Relaxed surfaces of Mn2SbBi3S8 (Cm)

Miller indices refer to the conventional cell with roughly a = 12.6 Å, b = 3.9 Å, c = 14.7 Å, beta = 115.1°. A slab's termination, or an adsorbate's site, needn't be the most stable one. Unless it was free, the lattice is the bulk crystal's, which may come from another functional.

A (001) slab (6 Bi, 4 Mn, 16 S and 2 Sb atoms), relaxed in r2SCAN+rVV10 with the first 10 atoms held:
28
Lattice="6.5823 0 0 2.2919 7.4223 0 0 0 25.7415" pbc="T T F"
S 5.575 2.343 10.181
S 6.721 6.054 10.181
Bi 3.148 1.061 11.307
Bi 4.294 4.772 11.307
S 2.027 3.439 11.914
S 3.173 7.15 11.914
S 4.431 0.675 13.929
S 5.577 4.387 13.929
Bi 6.769 1.987 14.361
Bi 7.915 5.698 14.361
S 5.664 0.28 7.289
S 6.81 3.992 7.289
Sb 4.71 2.605 7.852
Sb 5.856 6.316 7.852
S 2.156 1.365 8.892
S 3.302 5.076 8.892
Mn 1.274 3.671 9.523
Mn 2.42 7.382 9.523
S 2.537 3.291 15.657
S 3.683 7.002 15.657
Mn 3.64 0.913 16.285
Mn 4.786 4.624 16.285
S 5.784 2.284 16.771
S 6.93 5.995 16.771
Bi 1.653 3.558 18.043
Bi 2.799 7.269 18.043
S 2.732 1.194 18.59
S 3.878 4.905 18.59

A (010) slab (36 Bi, 24 Mn, 96 S and 12 Sb atoms), relaxed in r2SCAN+rVV10 with the first 56 atoms held:
168
Lattice="14.6953 0 0 4.0172 22.7785 0 0 0 24.1815" pbc="T T F"
Mn 14.652 0.002 11.117
S 9.839 0.089 11.115
S 1.735 1.832 11.116
Sb 11.644 2.499 11.116
S 4.937 3.855 11.123
Bi 7.562 3.962 11.114
S 13.286 4.459 11.117
S 10.702 6.84 11.117
Bi 1.846 7.361 11.125
S 4.468 7.418 11.117
Bi 12.459 8.874 11.117
S 7.699 9.423 11.118
S 14.264 11.2 11.125
Mn 2.038 11.352 11.118
Mn 9.313 11.391 11.117
S 4.5 11.479 11.115
S 11.091 13.221 11.116
Sb 6.305 13.888 11.116
S 14.293 15.245 11.123
Bi 16.918 15.351 11.114
S 7.947 15.848 11.117
S 5.363 18.229 11.117
Bi 11.202 18.75 11.125
S 13.824 18.808 11.117
Bi 7.12 20.263 11.117
S 17.055 20.813 11.118
S 8.925 22.589 11.125
Mn 11.395 22.741 11.118
S 13.373 1.146 13.059
Bi 4.517 1.667 13.067
S 7.139 1.725 13.059
Bi 15.13 3.18 13.059
S 10.37 3.73 13.06
S 2.24 5.506 13.067
Mn 4.71 5.658 13.06
Mn 11.984 5.697 13.059
S 7.171 5.785 13.057
S 13.762 7.527 13.058
Sb 8.976 8.194 13.058
S 2.269 9.551 13.065
Bi 4.894 9.658 13.056
S 10.618 10.154 13.059
S 8.034 12.535 13.059
Bi 13.873 13.056 13.067
S 16.495 13.114 13.059
Bi 9.791 14.569 13.059
S 5.031 15.119 13.06
S 11.596 16.895 13.067
Mn 14.066 17.048 13.06
Mn 6.645 17.086 13.059
S 16.527 17.174 13.057
S 8.423 18.917 13.058
Sb 3.637 19.584 13.058
S 11.625 20.94 13.065
Bi 14.25 21.047 13.056
S 5.279 21.543 13.059
S 9.598 0.035 6.951
S 14.418 11.175 6.984
S 4.259 11.424 6.951
S 9.079 22.564 6.984
S 1.637 1.677 7.192
S 7.809 9.576 7.206
S 10.993 13.066 7.192
S 17.166 20.965 7.206
S 4.713 3.785 7.272
S 13.331 4.471 7.317
S 10.632 6.909 7.313
S 4.687 7.46 7.293
Bi 12.298 8.894 7.291
S 14.069 15.174 7.272
S 7.992 15.86 7.317
S 5.293 18.298 7.313
S 14.044 18.849 7.293
Bi 6.959 20.284 7.291
Sb 11.814 2.574 7.366
Bi 7.215 3.657 7.356
Bi 2.198 7.581 7.357
Sb 6.475 13.963 7.366
Bi 16.571 15.046 7.356
Bi 11.554 18.971 7.357
Mn 2.009 11.302 7.641
Mn 9.351 11.373 7.56
Mn 11.365 22.692 7.641
Mn 18.707 22.762 7.56
Bi 4.218 1.496 8.711
Bi 5.147 9.814 8.712
Bi 13.574 12.885 8.711
Bi 14.503 21.204 8.712
Sb 8.936 8.133 8.912
Sb 3.597 19.522 8.912
Bi 15.189 3.215 8.984
S 2.186 5.604 9.028
S 7.253 5.646 8.989
S 13.725 7.654 9.003
Bi 9.85 14.604 8.984
S 11.542 16.993 9.028
S 16.609 17.035 8.989
S 8.386 19.043 9.003
S 13.244 1.237 9.079
S 10.379 3.639 9.056
Mn 11.976 5.712 9.126
S 10.71 10.079 9.134
S 7.905 12.626 9.079
S 5.04 15.029 9.056
Mn 6.636 17.101 9.126
S 5.371 21.468 9.134
S 7.009 1.777 9.169
Mn 4.728 5.637 9.187
S 2.376 9.459 9.183
S 16.366 13.166 9.169
Mn 14.084 17.026 9.187
S 11.732 20.848 9.183
S 5.053 3.765 15.005
S 13.386 4.391 15.042
S 4.348 7.474 15.006
Mn 2.066 11.341 14.993
S 14.409 15.155 15.005
S 8.047 15.78 15.042
S 13.705 18.863 15.006
Mn 11.423 22.73 14.993
Mn 14.647 0.023 15.052
S 10.581 6.937 15.097
S 7.716 9.341 15.12
Mn 9.308 11.413 15.052
S 5.242 18.327 15.097
S 17.072 20.731 15.12
S 1.704 1.963 15.171
Bi 12.527 8.915 15.193
S 4.59 11.346 15.179
S 14.218 11.303 15.166
S 11.06 13.353 15.171
Bi 7.188 20.304 15.193
S 8.879 22.692 15.166
S 13.947 22.735 15.179
Sb 11.611 2.445 15.26
Sb 6.272 13.834 15.26
Bi 7.824 4.125 15.463
Bi 1.557 7.193 15.477
Bi 17.18 15.514 15.463
Bi 10.913 18.582 15.477
Mn 4.682 5.616 16.54
Mn 14.038 17.005 16.54
Mn 12.022 5.687 16.618
Mn 6.683 17.076 16.618
Bi 4.887 1.892 16.835
Sb 9.151 8.271 16.808
Bi 4.563 9.359 16.814
Bi 14.243 13.281 16.835
Sb 3.811 19.661 16.808
Bi 13.919 20.748 16.814
S 13.307 1.22 16.865
S 7.376 1.769 16.887
Bi 14.973 3.201 16.886
S 2.06 9.484 16.909
S 10.669 10.169 16.858
S 7.968 12.609 16.865
S 16.732 13.159 16.887
Bi 9.634 14.59 16.886
S 11.417 20.873 16.909
S 5.329 21.558 16.858
S 10.483 3.887 16.968
S 13.667 7.377 16.988
S 5.144 15.276 16.968
S 8.328 18.767 16.988
S 2.4 5.483 17.205
S 6.936 5.735 17.223
S 11.756 16.872 17.205
S 16.292 17.124 17.223

A (001) slab (6 Bi, 4 Mn, 16 S and 2 Sb atoms), relaxed in r2SCAN+rVV10 with the first 10 atoms held:
28
Lattice="6.5823 0 0 2.2919 7.4223 0 0 0 25.7506" pbc="T T F"
Bi 0.882 1.751 11.395
Bi 2.028 5.462 11.395
S 3.191 3.072 11.813
S 4.337 6.783 11.813
S 5.553 0.315 13.837
S 6.699 4.026 13.837
Sb 4.544 2.658 14.47
Sb 5.69 6.369 14.47
S 2.1 1.382 15.46
S 3.246 5.093 15.46
S 4.888 2.551 7.152
S 6.034 6.263 7.152
Bi 5.963 0.187 7.71
Bi 7.109 3.898 7.71
S 1.836 1.461 8.982
S 2.982 5.172 8.982
Mn 3.993 2.826 9.461
Mn 5.138 6.537 9.461
S 5.083 0.454 10.095
S 6.228 4.165 10.095
Mn 6.488 0.029 16.143
Mn 7.634 3.74 16.143
S 5.524 2.36 16.773
S 6.67 6.071 16.773
Bi 2.983 1.113 17.882
Bi 4.129 4.824 17.882
S 1.933 3.469 18.467
S 3.079 7.18 18.467

A (31-1) slab (12 Bi, 8 Mn, 32 S and 4 Sb atoms), relaxed in r2SCAN+rVV10 with the first 28 atoms held:
56
Lattice="8.5731 0 0 1.2905 13.3867 0 0 0 24.7069" pbc="T T F"
S 4.992 9.831 10.062
Bi 7.644 9.436 10.297
S 1.424 11.916 10.502
S 1.746 8.129 10.613
S 5.425 0.185 10.715
Sb 3.957 12.578 10.73
Mn 4.311 7.632 10.942
Mn 7.903 0.894 10.991
S 1.878 1.576 11.205
Bi 4.622 2.707 11.188
S 7.242 3.334 11.34
S 6.902 7.105 11.254
Bi 0.972 5.824 11.597
S 3.646 5.413 11.813
S 7.632 10.143 12.894
Bi 1.71 9.749 13.129
S 4.063 12.229 13.334
S 4.386 8.442 13.445
S 8.064 0.498 13.547
Sb 6.597 12.891 13.562
Mn 1.97 1.207 13.824
Mn 6.95 7.944 13.774
S 4.517 1.889 14.037
Bi 7.262 3.019 14.02
S 0.968 7.418 14.086
S 1.308 3.646 14.172
Bi 3.612 6.137 14.429
S 6.286 5.726 14.645
S 2.246 9.408 7.206
Bi 4.729 9.146 7.547
S 7.712 7.823 7.822
S 7.411 11.566 7.857
Sb 9.74 12.182 7.948
S 4.221 13.237 7.999
Mn 5.359 0.487 8.321
Mn 1.608 7.366 8.273
S 7.847 1.224 8.441
Bi 2.001 2.195 8.464
S 4.241 6.793 8.465
S 4.61 2.945 8.557
Bi 6.82 5.724 8.903
S 0.972 5.077 9.043
S 1.739 10.449 15.681
Bi 4.409 9.841 15.788
S 6.673 12.621 16.098
Sb 9.174 13.374 16.231
S 2.076 0.872 16.32
S 7.043 8.748 16.25
Mn 4.517 1.657 16.449
Mn 1.067 8.167 16.433
S 7.045 2.213 16.802
Bi 1.474 3.436 16.819
S 3.938 3.986 16.918
S 3.569 7.719 16.885
Bi 6.498 6.417 17.169
S 9.002 6.132 17.55

A (51-5) slab (18 Bi, 12 Mn, 48 S and 6 Sb atoms), relaxed in r2SCAN+rVV10 with the first 34 atoms held:
84
Lattice="11.5689 0 0 -3.3802 14.3013 0 0 0 27.8156" pbc="T T F"
S 6.13 9.356 11.237
Bi 3.207 2.648 11.418
S 2.625 5.205 11.473
S 5.816 3.699 12.326
Bi 5.258 6.265 12.422
S -1.09 13.874 12.548
Bi 1.504 13.151 12.728
S 8.881 1.653 12.765
S 4.188 11.893 12.849
Mn 8.383 4.072 12.9
S -2.354 10.43 12.938
Mn 6.728 11.156 12.934
S 7.876 6.482 13.011
Sb 0.34 9.293 13.124
S 2.87 8.582 13.201
Bi -0.053 1.874 13.383
S -0.635 4.431 13.437
S 2.556 2.925 14.29
Bi 1.998 5.491 14.387
S 7.219 13.1 14.513
S 5.621 0.879 14.73
Bi -1.756 12.377 14.692
S 0.928 11.119 14.813
Mn 5.123 3.298 14.865
S 5.955 9.656 14.902
Mn 3.468 10.382 14.898
S 4.616 5.708 14.975
Sb 8.649 8.519 15.088
S -0.39 7.808 15.166
Bi 8.256 1.1 15.348
S 7.674 3.657 15.402
S 10.865 2.151 16.255
Bi 10.307 4.717 16.351
S 3.96 12.326 16.477
S 0.9 10.884 7.346
Sb -1.358 11.6 7.429
S 0.907 5.386 8.315
Bi 0.556 7.879 8.76
S 3.918 3.22 8.856
S -0.916 13.43 8.94
Mn 3.227 5.576 9.138
S 3.073 8.072 9.098
S 3.993 11.9 9.075
Mn 1.434 12.545 9.088
S -2.198 10.058 9.335
Sb 6.888 10.72 9.305
S 5.939 6.019 9.563
Bi 6.363 3.524 9.677
S 9.162 4.427 10.417
Bi 8.603 6.898 10.55
S 5.55 0.272 10.551
Mn 0.143 4.727 10.627
S 0.634 2.318 10.833
S 7.399 12.565 10.809
Bi 4.689 13.644 10.833
Sb 3.479 9.966 10.946
Mn -1.608 12.043 10.908
S 0.88 11.122 11.05
S -0.303 7.185 11.16
S 2.21 0.145 16.656
S -2.325 10.419 16.717
Bi 6.64 11.743 16.783
S 1.291 5.033 16.944
Sb 5.509 7.999 16.928
Mn 0.222 9.529 16.907
S 2.75 9.004 16.958
Mn 1.798 2.631 17.09
Bi 4.934 0.443 17.208
S 7.923 7.114 17.173
S 4.329 2.905 17.332
Bi 7.105 3.838 18.046
S 7.512 1.336 18.18
Bi 3.302 10.899 18.524
S 0.706 11.583 18.48
Mn 10.333 1.821 18.616
Mn 8.685 9.053 18.712
S 6.072 9.634 18.679
S 7.035 13.649 18.734
S -0.557 8.141 18.848
S 9.546 4.124 18.905
Bi -2.01 13.811 19.07
S 1.071 2.021 19.438
Bi -0.144 10.032 20.447
S -2.507 10.739 20.433
